Relaxed structures from a DFT study of an O dangling bond (backed by one Al) near the interface of amorphous Al2O3 on monolayer WSe2

They can include metastable forms and reference structures, such as a clean host or a free molecule. Learned potentials proposed many of the starting structures, and made any amorphous part.

A periodic cell (Al64H7O100Se32W16, net moment 1 μB), relaxed in r2SCAN+rVV10:
219
Lattice="13.1978 0 0 0 11.4296 0 0 0 19.3007" pbc="T T T"
Se 3.884 6.457 1.529
Se 7.196 6.465 1.538
Se 2.231 9.332 1.542
Se 5.536 9.338 1.524
Se 8.845 9.345 1.542
Se 0.601 0.752 1.588
Se 3.884 0.764 1.55
Se 7.195 0.774 1.553
Se 10.495 0.782 1.578
Se 2.229 3.617 1.563
Se 5.54 3.611 1.558
Se 8.835 3.625 1.578
Se 12.115 3.66 1.631
Se 0.575 6.474 1.57
Se 10.491 6.496 1.591
Se 12.136 9.348 1.56
W 0.595 2.673 3.25
W 3.884 2.666 3.227
W 7.189 2.67 3.237
W 2.241 5.524 3.221
W 5.537 5.525 3.211
W 8.832 5.53 3.236
W 0.586 8.381 3.222
W 3.892 8.364 3.187
W 7.184 8.38 3.192
W 10.486 8.402 3.231
W 2.253 11.232 3.227
W 5.539 11.24 3.209
W 8.834 11.241 3.224
W 12.145 11.243 3.242
W 10.473 2.68 3.259
W 12.135 5.55 3.269
Se 0.609 0.762 4.892
Se 3.9 0.76 4.893
Se 7.181 0.757 4.892
Se 10.48 0.761 4.902
Se 2.247 3.628 4.907
Se 5.532 3.627 4.893
Se 8.821 3.632 4.921
Se 12.138 3.629 4.928
Se 0.603 6.481 4.904
Se 3.893 6.474 4.875
Se 7.175 6.492 4.88
Se 10.473 6.506 4.909
Se 2.261 9.308 4.867
Se 5.526 9.323 4.854
Se 8.813 9.327 4.87
Se 12.142 9.34 4.9
H 1.465 8.13 7.14
H 1.747 11.193 7.138
H 9.579 6.262 7.444
O 12.37 0.623 7.68
H 7.476 8.533 7.731
O 6.997 9.38 7.783
O 9.733 10.31 7.758
O 1.512 10.546 7.817
O 1.43 2.236 7.905
O 9.486 5.453 7.952
O 1.363 7.675 7.988
Al 10.653 0.443 8.056
O 6.906 6.166 8.149
O 4.258 7.54 8.106
O 9.126 1.174 8.236
O 6.639 0.478 8.305
O 7.1 3.426 8.333
O 12.17 9.005 8.335
O 4.313 1.968 8.398
O 11.679 3.264 8.361
O 12.061 6.033 8.358
Al 8.057 10.915 8.369
Al 12.998 2.203 8.453
O 4.425 4.771 8.531
Al 5.352 8.969 8.488
O 4.249 10.333 8.608
Al 13.03 10.601 8.602
Al 5.403 3.33 8.709
Al 12.899 7.424 8.724
Al 7.97 4.997 8.835
Al 10.944 4.769 8.858
Al 5.398 6.341 8.899
Al 5.081 0.446 8.988
Al 2.767 7.36 9.031
Al 10.596 9.472 9.039
Al 2.64 2.043 9.073
Al 8.287 2.373 9.129
Al 2.478 10.307 9.379
O 9.34 3.735 9.57
O 11.382 11.053 9.646
O 2.324 5.879 9.844
O 5.961 8.053 9.83
O 9.801 8.236 9.892
O 2.727 0.51 10.018
O 0.751 10.109 10.037
O 8.382 10.504 10.108
O 13.179 1.753 10.225
Al 3.631 4.646 10.195
O 2.914 8.694 10.216
O 2.49 3.22 10.419
O 5.296 3.414 10.535
O 0.122 7.446 10.482
O 5.124 0.651 10.73
O 7.746 1.758 10.657
O 7.614 5.058 10.676
O 10.661 5.527 10.679
O 4.941 5.95 10.658
Al 1.027 5.997 11.113
Al 8.541 8.984 11.124
Al 11.976 0.74 11.151
O 0.077 4.475 11.263
Al 9.232 4.459 11.283
Al 10.713 7.278 11.302
Al -0.001 9.232 11.396
Al 8.568 0.303 11.452
Al 0.928 2.814 11.496
Al 5.764 7.68 11.505
Al 6.152 1.845 11.569
Al 6.051 4.76 11.616
Al 3.546 0.621 11.664
O 10.259 0.939 11.661
O 11.477 8.876 11.746
O 9.094 7.484 11.984
Al 3.005 8.68 12.008
O 6.913 8.949 12.034
O 10.457 3.492 12.186
Al 11.739 4.744 12.176
O 12.666 10.858 12.245
O 3.621 10.371 12.406
O 1.9 1.022 12.548
O 2.045 6.229 12.475
O 9.086 10.111 12.501
O 7.07 0.429 12.568
O 4.397 7.818 12.644
O 1.326 8.878 12.565
O 12.58 1.868 12.651
O 6.63 3.304 12.664
O 6.455 6.384 12.657
O 11.67 6.491 12.689
O 4.343 1.899 12.798
O 4.533 4.797 13.035
O 1.827 3.477 13.053
O 8.767 5.146 13.138
Al 10.836 10.008 13.103
Al 10.604 1.928 13.226
Al 8.112 6.78 13.169
Al 0.348 0.523 13.476
Al 7.388 9.706 13.607
Al 2.669 5.131 13.702
O 8.762 2.209 13.779
O 12.254 4.32 13.832
Al 5.016 6.503 13.814
Al 2.785 1.983 13.886
Al 5.26 3.249 13.925
O 10.837 0.091 14.075
Al 7.521 1.038 14.138
Al 8.116 3.832 14.083
Al 3.973 10.399 14.136
Al 11.817 7.074 14.324
Al 1.198 8.987 14.306
Al 0.521 3.572 14.356
O 7.92 8.073 14.365
O 10.977 8.692 14.412
O 5.607 9.995 14.63
O 0.513 10.57 14.719
O 3.576 6.23 14.835
O 7.954 10.917 14.813
O 3.367 0.484 14.87
O 0.98 1.891 14.855
O 3.703 3.227 14.949
O 6.575 4.342 14.878
O 2.901 9.129 14.86
O 6.171 1.838 14.956
O 11.018 2.339 14.981
O 1.444 4.926 15.028
O 0.223 7.662 14.969
Al 11.254 4.065 15.31
O 11.101 5.929 15.528
O 5.842 7.018 15.46
O 9.3 4.161 15.723
Al 10.678 0.687 15.76
Al 7.562 7.686 16.091
O 12.828 3.644 16.243
Al 10.585 8.971 16.157
Al 4.399 6.478 16.349
Al 5.801 10.191 16.408
O 9 1.258 16.457
Al 0.229 10.611 16.55
Al 3.257 0.554 16.642
O 12.288 0.569 16.567
Al 6.609 4.735 16.577
Al 9.603 5.939 16.621
O 9.438 7.718 16.568
O 9.957 10.512 16.565
Al 8.27 10.965 16.564
Al 6.118 1.804 16.726
Al 0.348 1.893 16.651
Al 3.645 3.51 16.704
Al 0.923 4.845 16.699
Al 3.057 9.002 16.679
O 7.757 6.017 16.842
Al 0.218 7.838 16.798
O 7.211 9.258 16.841
O 12.179 9.1 16.911
Al 8.992 2.908 17.018
O 4.848 4.84 17.003
O 1.37 9.208 17.022
O 4.105 10.422 16.977
O 6.628 0.191 17.11
O 1.556 0.527 17.076
O 4.365 1.911 17.171
O 7.179 3.159 17.289
O 2.045 3.632 17.332
O 3.756 7.639 17.386
O 0.449 6.297 17.474
O 10.376 2.834 18.097
O 10.089 5.149 18.118
O 12.945 2.246 18.406
H 11.971 2.525 18.366
H 11.003 5.136 18.412
H 0.242 2.917 18.896

A periodic cell (Al64H7O100Se32W16, charge +1), relaxed in r2SCAN+rVV10:
219
Lattice="13.1978 0 0 0 11.4296 0 0 0 19.3007" pbc="T T T"
Se 0.328 1.01 1.517
Se 3.648 1.035 1.497
Se 6.946 1.041 1.532
Se 10.226 1.039 1.533
Se 1.979 3.879 1.548
Se 5.282 3.877 1.519
Se 8.582 3.885 1.544
Se 11.882 3.879 1.532
Se 0.318 6.711 1.51
Se 3.644 6.718 1.475
Se 6.939 6.725 1.517
Se 10.205 6.752 1.539
Se 1.979 9.591 1.501
Se 5.284 9.603 1.48
Se 8.587 9.597 1.514
Se 11.876 9.61 1.506
W 3.647 8.615 3.143
W 2.004 0.099 3.164
W 5.284 0.063 3.177
W 8.59 0.056 3.197
W 11.866 0.083 3.197
W 0.324 2.883 3.191
W 3.637 2.917 3.197
W 10.249 2.943 3.208
W 6.922 2.952 3.205
W 2.01 5.809 3.176
W 5.277 5.784 3.184
W 8.577 5.772 3.214
W 11.844 5.789 3.193
W 0.316 8.618 3.157
W 6.909 8.65 3.163
W 10.257 8.662 3.194
Se 0.329 6.727 4.837
Se 1.996 9.574 4.786
Se 5.268 9.587 4.834
Se 8.565 9.578 4.838
Se 0.351 1.007 4.856
Se 3.641 1.016 4.864
Se 6.927 1.024 4.853
Se 10.231 1.022 4.871
Se 1.979 3.885 4.85
Se 5.273 3.889 4.873
Se 8.579 3.876 4.888
Se 11.892 3.887 4.875
Se 3.638 6.743 4.852
Se 6.919 6.752 4.854
Se 10.224 6.757 4.87
Se 11.9 9.602 4.855
H 1.507 8.277 7.278
H 1.787 11.223 7.259
H 9.642 6.229 7.5
O 12.401 0.536 7.69
H 7.505 8.39 7.773
O 7.04 9.247 7.773
O 9.792 10.211 7.759
O 1.562 10.475 7.832
O 1.494 2.084 7.898
O 9.551 5.377 7.933
O 1.432 7.61 7.974
Al 10.7 0.341 8.121
O 6.958 6.065 8.124
O 4.317 7.442 8.108
O 9.169 1.076 8.229
O 6.676 0.335 8.27
O 11.774 3.209 8.325
O 7.159 3.325 8.317
O 12.12 5.974 8.306
O 12.24 8.926 8.322
O 4.371 1.865 8.399
Al 8.105 10.797 8.378
Al 13.059 2.113 8.466
O 4.48 4.666 8.523
Al 5.401 8.871 8.513
O 4.29 10.23 8.619
Al 13.078 10.526 8.633
Al 5.463 3.228 8.719
Al 12.969 7.345 8.728
Al 11.023 4.704 8.842
Al 8.033 4.904 8.818
Al 5.456 6.24 8.899
Al 5.133 0.34 8.991
Al 2.824 7.27 9.039
Al 10.661 9.364 9.039
Al 2.698 1.944 9.09
Al 8.356 2.289 9.127
Al 2.53 10.211 9.415
O 9.417 3.646 9.541
O 11.433 10.952 9.665
O 2.362 5.785 9.829
O 6.023 7.943 9.838
O 9.861 8.13 9.885
O 2.782 0.417 10.035
O 0.804 10.014 10.055
O 8.446 10.405 10.111
O 0.033 1.659 10.23
Al 3.669 4.556 10.185
O 2.972 8.593 10.233
O 2.542 3.128 10.424
O 5.365 3.308 10.532
O 0.176 7.348 10.484
O 7.806 1.656 10.639
O 4.981 5.845 10.647
O 5.181 0.543 10.733
O 7.681 4.952 10.657
O 10.743 5.444 10.652
Al 1.085 5.905 11.128
Al 8.624 8.89 11.14
Al 12.038 0.66 11.185
Al 9.329 4.382 11.249
O 0.148 4.378 11.284
Al 10.794 7.181 11.304
Al 0.057 9.143 11.418
Al 8.638 0.208 11.462
Al 0.987 2.711 11.546
Al 5.842 7.606 11.523
Al 6.217 1.732 11.557
Al 6.095 4.68 11.59
Al 3.6 0.53 11.683
O 10.32 0.858 11.679
O 11.536 8.788 11.736
O 9.171 7.381 11.988
Al 3.063 8.559 12.031
O 6.992 8.865 12.04
O 10.531 3.402 12.169
Al 11.823 4.64 12.216
O 12.716 10.767 12.273
O 3.675 10.272 12.406
O 2.13 6.152 12.473
O 9.164 10.025 12.503
O 7.146 0.366 12.57
O 1.946 0.953 12.554
O 6.689 3.213 12.637
O 6.537 6.288 12.64
O 1.383 8.787 12.576
O 12.643 1.781 12.658
O 11.755 6.395 12.683
O 4.478 7.721 12.658
O 4.396 1.82 12.796
O 4.614 4.7 13.032
O 1.88 3.4 13.098
O 8.841 5.031 13.121
Al 10.919 9.94 13.107
Al 8.198 6.672 13.18
Al 10.681 1.858 13.258
Al 0.398 0.448 13.521
Al 7.46 9.582 13.631
Al 2.715 5.057 13.735
O 8.829 2.134 13.797
Al 5.107 6.392 13.822
Al 2.824 1.901 13.912
Al 5.286 3.145 13.915
Al 8.028 3.689 13.858
O 12.317 4.208 13.868
O 10.913 0.018 14.097
Al 4.049 10.302 14.132
Al 7.604 0.933 14.157
Al 11.901 7.001 14.316
Al 1.264 8.914 14.317
Al 0.582 3.487 14.445
O 8.006 7.965 14.37
O 11.069 8.625 14.403
O 5.683 9.883 14.624
O 0.566 10.485 14.737
O 6.67 4.256 14.849
O 8.028 10.807 14.812
O 3.446 0.393 14.853
O 6.229 1.746 14.925
O 1.043 1.793 14.9
O 3.672 6.133 14.851
O 2.971 9.04 14.856
O 11.099 2.255 15.015
O 3.765 3.147 14.966
O 0.306 7.581 14.969
O 1.498 4.868 15.07
Al 11.327 3.995 15.381
O 11.215 5.888 15.517
O 5.964 6.891 15.463
Al 10.749 0.606 15.791
O 9.563 4.115 16.023
Al 7.687 7.577 16.115
Al 10.668 8.896 16.148
O 12.934 3.552 16.291
O 9.057 1.159 16.442
Al 4.513 6.384 16.362
Al 5.873 10.08 16.405
Al 6.752 4.657 16.549
Al 3.321 0.457 16.623
O 9.525 7.652 16.568
O 10.027 10.425 16.579
Al 0.308 10.52 16.57
Al 8.34 10.868 16.564
O 12.334 0.469 16.663
Al 6.164 1.706 16.697
Al 3.783 3.479 16.718
Al 9.792 5.877 16.735
Al 3.133 8.905 16.671
Al 0.352 1.782 16.793
Al 1.004 4.796 16.766
Al 0.27 7.754 16.788
O 7.287 9.157 16.848
O 7.896 5.923 16.918
O 12.254 9.029 16.919
O 5.011 4.769 17.003
O 1.448 9.09 17.029
O 4.18 10.329 16.968
O 6.688 0.096 17.093
O 1.635 0.372 17.06
Al 9.017 2.775 17.082
O 4.418 1.826 17.166
O 7.208 3.05 17.256
O 3.877 7.566 17.386
O 2.31 3.873 17.464
O 0.421 6.23 17.523
O 10.668 5.487 18.224
H 11.609 5.711 18.169
O 0.383 2.323 18.5
O 10.011 2.853 18.477
H 10.416 3.742 18.535
H 1.209 2.82 18.608

A periodic cell (Al64H7O100Se32W16, charge +1), relaxed in r2SCAN+rVV10:
219
Lattice="13.1978 0 0 0 11.4296 0 0 0 19.3007" pbc="T T T"
Se 0.571 0.394 1.583
Se 3.875 0.397 1.578
Se 7.17 0.399 1.596
Se 10.464 0.407 1.601
Se 2.232 3.249 1.606
Se 5.523 3.239 1.601
Se 8.795 3.237 1.623
Se 12.095 3.261 1.647
Se 0.569 6.092 1.582
Se 3.871 6.089 1.564
Se 7.168 6.094 1.578
Se 10.467 6.104 1.64
Se 2.217 8.956 1.563
Se 5.52 8.964 1.566
Se 8.813 8.973 1.572
Se 12.119 8.973 1.569
W 0.564 8.001 3.234
W 3.872 7.993 3.223
W 7.169 8.005 3.236
W 10.467 8.037 3.244
W 2.226 10.867 3.233
W 5.518 10.864 3.249
W 12.127 10.868 3.25
W 0.58 2.3 3.263
W 3.871 2.293 3.265
W 7.165 2.292 3.286
W 10.453 2.307 3.285
W 8.798 5.145 3.273
W 2.225 5.158 3.253
W 5.517 5.154 3.253
W 12.137 5.161 3.282
W 8.812 10.863 3.258
Se 0.586 0.392 4.895
Se 3.867 0.383 4.921
Se 7.163 0.374 4.933
Se 10.469 0.391 4.916
Se 2.226 3.258 4.931
Se 5.508 3.256 4.939
Se 12.127 3.252 4.945
Se 0.584 6.111 4.932
Se 3.87 6.108 4.917
Se 7.157 6.113 4.923
Se 10.467 6.126 4.911
Se 5.505 8.947 4.894
Se 2.227 8.951 4.88
Se 8.81 8.951 4.911
Se 12.124 8.964 4.911
Se 8.807 3.255 4.963
H 1.464 8.217 7.125
H 1.769 11.208 7.099
H 9.565 6.395 7.476
O 12.364 0.715 7.673
H 7.466 8.649 7.712
O 6.982 9.491 7.781
O 9.716 10.385 7.758
O 1.517 10.602 7.809
O 1.416 2.32 7.897
Al 10.647 0.515 8.039
O 9.472 5.568 7.953
O 1.349 7.745 7.965
O 6.893 6.277 8.145
O 4.245 7.628 8.095
O 9.13 1.266 8.212
O 6.649 0.6 8.318
O 11.681 3.373 8.347
O 7.098 3.53 8.311
O 12.038 6.143 8.346
O 12.168 9.107 8.329
O 4.307 2.057 8.379
Al 12.986 2.299 8.443
Al 8.05 11.01 8.365
O 4.417 4.857 8.517
Al 5.34 9.057 8.477
O 4.248 10.427 8.598
Al 13.033 10.696 8.591
Al 5.4 3.418 8.685
Al 12.892 7.522 8.709
Al 10.934 4.87 8.841
Al 7.957 5.1 8.82
Al 5.382 6.434 8.89
Al 5.079 0.539 8.972
Al 2.751 7.45 9.014
Al 10.594 9.562 9.035
Al 2.636 2.13 9.053
Al 8.283 2.466 9.098
Al 2.477 10.396 9.371
O 9.337 3.829 9.551
O 11.37 11.15 9.642
O 2.309 5.972 9.836
O 5.94 8.155 9.831
O 9.806 8.326 9.893
O 2.722 0.602 10.005
O 0.747 10.216 10.034
O 8.385 10.6 10.11
O 13.166 1.854 10.222
Al 3.613 4.742 10.169
O 2.902 8.782 10.203
O 2.49 3.309 10.401
O 5.316 3.496 10.518
O 0.112 7.547 10.472
O 7.757 1.866 10.643
O 4.924 6.034 10.644
O 5.12 0.746 10.716
O 7.613 5.16 10.66
O 10.665 5.616 10.676
Al 11.961 0.839 11.14
Al 1.016 6.1 11.107
Al 8.558 9.085 11.128
O 0.077 4.569 11.258
Al 9.236 4.556 11.254
Al 10.726 7.371 11.295
Al 8.567 0.407 11.438
Al 13.194 9.329 11.384
Al 6.151 1.953 11.523
Al 0.932 2.914 11.469
Al 5.766 7.802 11.508
Al 3.545 0.716 11.644
Al 6.045 4.869 11.581
O 10.252 1.034 11.678
O 11.479 8.969 11.75
O 9.116 7.593 11.994
Al 2.999 8.77 11.993
O 6.933 9.043 12.048
O 10.437 3.585 12.198
Al 11.735 4.829 12.165
O 12.648 10.955 12.24
O 3.627 10.465 12.386
O 7.066 0.533 12.543
O 1.895 1.12 12.534
O 2.037 6.341 12.469
O 9.089 10.216 12.519
O 6.64 3.409 12.645
O 6.452 6.489 12.643
O 4.397 7.92 12.644
O 1.325 8.99 12.556
O 12.565 1.962 12.655
O 11.694 6.577 12.677
O 4.338 2.016 12.774
O 1.837 3.576 13.034
O 4.527 4.898 13.019
O 8.758 5.255 13.108
Al 10.852 10.118 13.099
Al 10.611 2.017 13.243
Al 8.109 6.891 13.154
Al 0.343 0.616 13.453
Al 7.429 9.814 13.613
Al 2.668 5.242 13.69
O 8.748 2.306 13.84
O 12.262 4.392 13.821
Al 5.02 6.596 13.804
Al 2.789 2.081 13.861
Al 5.231 3.353 13.894
Al 8.036 3.92 13.953
O 10.851 0.196 14.096
Al 7.478 1.141 14.109
Al 3.994 10.491 14.112
Al 0.543 3.671 14.326
Al 11.848 7.189 14.298
Al 1.207 9.106 14.295
O 7.943 8.171 14.38
O 10.985 8.789 14.405
O 5.631 10.095 14.618
O 0.498 10.68 14.714
O 3.391 0.587 14.831
O 0.97 1.995 14.841
O 6.56 4.463 14.828
O 3.582 6.333 14.83
O 7.963 11.062 14.832
O 6.139 1.948 14.928
O 3.687 3.336 14.941
O 2.909 9.245 14.854
O 11.017 2.431 15.024
O 1.437 5.025 15.018
O 0.24 7.778 14.96
Al 11.288 4.16 15.294
O 11.135 6.031 15.495
O 5.862 7.1 15.472
O 9.33 4.311 15.685
Al 10.689 0.77 15.79
Al 7.565 7.796 16.101
Al 10.601 9.062 16.147
O 12.842 3.731 16.284
Al 4.393 6.597 16.348
Al 5.818 10.305 16.395
Al 6.592 4.879 16.515
Al 9.597 6.021 16.473
O 9.952 10.593 16.541
Al 3.267 0.656 16.597
O 12.276 0.664 16.644
O 9.108 1.373 16.641
Al 0.311 1.955 16.598
O 9.475 7.788 16.592
Al 0.24 10.706 16.551
Al 8.283 11.089 16.59
Al 6.078 1.916 16.697
Al 3.67 3.655 16.693
Al 0.92 4.992 16.694
Al 3.067 9.123 16.674
O 7.791 6.107 16.833
Al 0.227 7.961 16.79
O 7.228 9.374 16.846
Al 8.913 3.059 16.915
O 12.189 9.22 16.9
O 1.57 0.607 16.997
O 4.868 4.968 16.989
O 1.382 9.318 17.021
O 4.125 10.539 16.957
O 6.636 0.322 17.089
O 4.339 2.03 17.155
O 7.141 3.281 17.207
O 2.146 3.948 17.416
O 3.773 7.767 17.383
O 0.427 6.429 17.469
O 10.307 5.098 17.984
O 10.113 3.65 18.124
O 0.4 2.416 18.423
H 1.181 3.046 18.427
H 12.834 2.882 18.806
H 10.333 5.427 18.922

A periodic cell (Al64H7O100Se32W16, charge +1), relaxed in r2SCAN+rVV10:
219
Lattice="13.1978 0 0 0 11.4296 0 0 0 19.3007" pbc="T T T"
Se 0.421 0.912 1.541
Se 3.725 0.937 1.514
Se 7.029 0.948 1.544
Se 2.056 3.784 1.543
Se 5.363 3.781 1.529
Se 0.398 6.626 1.518
Se 3.725 6.63 1.482
Se 7.024 6.635 1.524
Se 2.06 9.504 1.52
Se 5.363 9.514 1.492
Se 8.672 9.506 1.528
Se 11.964 9.523 1.523
Se 10.316 0.94 1.558
Se 8.662 3.789 1.554
Se 11.953 3.804 1.573
Se 10.287 6.668 1.554
W 0.41 2.798 3.21
W 3.713 2.826 3.203
W 7.003 2.859 3.218
W 10.321 2.852 3.228
W 2.087 5.718 3.179
W 5.36 5.692 3.189
W 8.665 5.675 3.22
W 11.921 5.721 3.212
W 0.398 8.522 3.178
W 3.728 8.523 3.156
W 6.99 8.56 3.17
W 10.348 8.577 3.213
W 2.093 11.428 3.194
W 5.368 11.405 3.19
W 8.668 11.393 3.211
W 11.961 11.419 3.217
Se 2.082 9.476 4.811
Se 5.349 9.495 4.843
Se 0.438 0.92 4.874
Se 3.73 0.93 4.879
Se 7.01 0.933 4.868
Se 10.314 0.931 4.884
Se 2.062 3.8 4.859
Se 5.35 3.798 4.879
Se 8.654 3.788 4.905
Se 11.971 3.803 4.889
Se 0.417 6.635 4.855
Se 3.72 6.647 4.857
Se 7.002 6.66 4.856
Se 10.301 6.67 4.889
Se 8.646 9.485 4.85
Se 11.986 9.512 4.878
H 1.491 8.329 7.272
H 1.764 11.276 7.255
H 9.626 6.282 7.513
O 12.385 0.581 7.681
H 7.495 8.432 7.774
O 7.03 9.289 7.766
O 9.776 10.255 7.752
O 1.544 10.519 7.819
O 1.478 2.122 7.885
O 9.536 5.424 7.934
O 1.416 7.66 7.967
Al 10.684 0.385 8.11
O 6.945 6.106 8.118
O 4.304 7.485 8.096
O 9.154 1.121 8.222
O 6.658 0.376 8.258
O 11.761 3.255 8.319
O 7.147 3.367 8.314
O 12.107 6.019 8.295
O 12.222 8.97 8.315
O 4.356 1.907 8.39
Al 8.089 10.842 8.372
Al 13.044 2.156 8.457
O 4.468 4.708 8.509
Al 5.388 8.914 8.503
O 4.274 10.271 8.604
Al 13.061 10.569 8.626
Al 5.449 3.268 8.712
Al 12.953 7.39 8.723
Al 11.012 4.75 8.839
Al 8.018 4.945 8.816
Al 5.441 6.282 8.889
Al 5.116 0.381 8.982
Al 2.811 7.315 9.027
Al 10.644 9.41 9.034
Al 2.683 1.984 9.079
Al 8.344 2.332 9.127
Al 2.514 10.252 9.402
O 9.404 3.69 9.538
O 11.42 10.996 9.655
O 2.346 5.827 9.809
O 6.01 7.985 9.827
O 9.85 8.176 9.883
O 2.769 0.457 10.023
O 0.79 10.053 10.045
O 8.43 10.448 10.103
O 0.02 1.701 10.219
Al 3.652 4.597 10.17
O 2.96 8.636 10.222
O 2.523 3.172 10.406
O 5.341 3.351 10.524
O 0.157 7.39 10.479
O 7.785 1.696 10.633
O 10.731 5.493 10.648
O 4.965 5.887 10.636
O 5.167 0.579 10.724
O 7.664 4.992 10.653
Al 1.073 5.948 11.111
Al 8.606 8.931 11.133
Al 12.024 0.703 11.178
Al 9.316 4.429 11.244
O 0.131 4.426 11.274
Al 10.777 7.228 11.306
Al 0.045 9.189 11.416
Al 8.626 0.25 11.456
Al 0.971 2.756 11.531
Al 5.828 7.644 11.512
Al 6.199 1.764 11.558
Al 6.073 4.719 11.583
Al 3.585 0.566 11.675
O 10.305 0.911 11.66
O 11.524 8.831 11.739
O 9.149 7.419 11.978
Al 3.05 8.602 12.021
O 6.973 8.906 12.032
O 10.52 3.454 12.161
Al 11.809 4.693 12.211
O 12.71 10.813 12.261
O 3.663 10.312 12.402
O 1.937 0.988 12.543
O 2.125 6.19 12.451
O 9.151 10.065 12.49
O 7.136 0.407 12.571
O 12.631 1.828 12.645
O 6.667 3.252 12.629
O 6.52 6.327 12.631
O 4.463 7.762 12.645
O 1.372 8.824 12.569
O 11.723 6.442 12.693
O 4.39 1.849 12.791
O 4.599 4.737 13.025
O 1.869 3.436 13.075
O 8.821 5.071 13.124
Al 10.897 9.97 13.107
Al 10.667 1.911 13.242
Al 8.18 6.712 13.175
Al 0.39 0.492 13.511
Al 7.436 9.621 13.624
Al 2.71 5.093 13.711
O 8.816 2.182 13.779
Al 7.998 3.725 13.84
Al 5.088 6.44 13.811
Al 2.806 1.935 13.905
Al 5.271 3.176 13.914
O 12.305 4.266 13.862
O 10.89 0.063 14.065
Al 4.032 10.346 14.13
Al 7.606 0.97 14.16
Al 11.884 7.041 14.332
Al 1.257 8.949 14.312
Al 0.569 3.526 14.424
O 7.996 8.007 14.363
O 11.049 8.667 14.414
O 5.668 9.932 14.621
O 0.57 10.527 14.724
O 3.652 6.174 14.837
O 2.966 9.073 14.848
O 8.022 10.836 14.801
O 3.421 0.431 14.858
O 1.027 1.834 14.878
O 6.229 1.779 14.93
O 6.65 4.276 14.854
O 11.083 2.307 15.001
O 3.754 3.171 14.956
O 1.504 4.896 15.042
O 0.294 7.623 14.967
Al 11.322 4.051 15.379
O 5.939 6.938 15.435
O 11.21 5.939 15.556
Al 10.74 0.636 15.753
O 9.582 4.155 16.063
Al 7.668 7.615 16.102
Al 10.663 8.925 16.168
O 12.923 3.614 16.271
Al 4.5 6.422 16.345
O 9.041 1.194 16.392
Al 5.858 10.124 16.404
Al 3.304 0.507 16.63
O 12.329 0.5 16.592
Al 6.729 4.678 16.553
O 9.507 7.692 16.594
O 10.022 10.464 16.574
Al 0.302 10.568 16.556
Al 8.332 10.893 16.55
Al 6.176 1.743 16.703
Al 3.741 3.481 16.712
Al 1.022 4.827 16.735
Al 3.13 8.944 16.665
Al 0.34 1.844 16.787
Al 9.762 5.919 16.78
Al 0.29 7.79 16.795
O 7.271 9.195 16.837
O 7.851 5.965 16.877
O 12.254 9.055 16.927
O 4.967 4.789 16.993
O 1.449 9.159 17.018
O 4.166 10.377 16.967
O 6.691 0.13 17.098
O 1.613 0.463 17.089
Al 9.052 2.793 17.078
O 4.429 1.856 17.165
O 7.239 3.085 17.281
O 2.195 3.702 17.4
O 3.895 7.615 17.377
O 0.633 6.297 17.512
H 11.049 2.482 18.386
O 10.124 2.789 18.446
O 10.432 5.545 18.353
O 13.046 2.229 18.472
H 10.473 4.588 18.526
H 0.302 3.016 18.786
